Relaxed crystal structures

KNaTiO3 (C2/c), relaxed in r2SCAN:
{"group": "C2/c", "cell": {"a": 5.763, "b": 10.953, "c": 5.457, "beta": 97.42}, "sites": [["K", "4e", 0, 0.237, 0.25], ["Na", "4e", 0, 0.9227, 0.25], ["Ti", "4e", 0, 0.5532, 0.25], ["O", "4e", 0, 0.7142, 0.25], ["O", "8f", 0.215, 0.4755, 0.4959]]}

MgZnTi2O6 (R3), relaxed in r2SCAN:
{"group": "R3", "cell": {"a": 5.06, "c": 13.89}, "sites": [["Zn", "3a", 0, 0, 0.1395], ["Mg", "3a", 0, 0, 0.8548], ["Ti", "3a", 0, 0, 0.3543], ["Ti", "3a", 0, 0, 0.6443], ["O", "9b", 0.0167, 0.3685, 0.9217], ["O", "9b", 0.9827, 0.6268, 0.0806]]}

Rb2Ti6O13 (C2/m), relaxed in r2SCAN:
{"group": "C2/m", "cell": {"a": 15.974, "b": 3.812, "c": 9.123, "beta": 100.49}, "sites": [["Rb", "4i", 0.455, 0, 0.2503], ["Ti", "4i", 0.1144, 0, 0.0953], ["Ti", "4i", 0.1742, 0, 0.4376], ["Ti", "4i", 0.234, 0, 0.78], ["O", "2a", 0, 0, 0], ["O", "4i", 0.0824, 0, 0.2896], ["O", "4i", 0.1393, 0, 0.6155], ["O", "4i", 0.1697, 0, 0.9172], ["O", "4i", 0.2383, 0, 0.2383], ["O", "4i", 0.2963, 0, 0.5718], ["O", "4i", 0.3588, 0, 0.89]]}

NaNdTiO4 (P4/nmm), relaxed in r2SCAN:
{"group": "P4/nmm", "origin": 2, "cell": {"a": 3.722, "c": 13.024}, "sites": [["Na", "2c", 0.25, 0.25, 0.0825], ["Nd", "2c", 0.25, 0.25, 0.3912], ["Ti", "2c", 0.25, 0.25, 0.773], ["O", "2c", 0.25, 0.25, 0.5704], ["O", "2c", 0.25, 0.25, 0.9071], ["O", "4f", 0.75, 0.25, 0.2645]]}
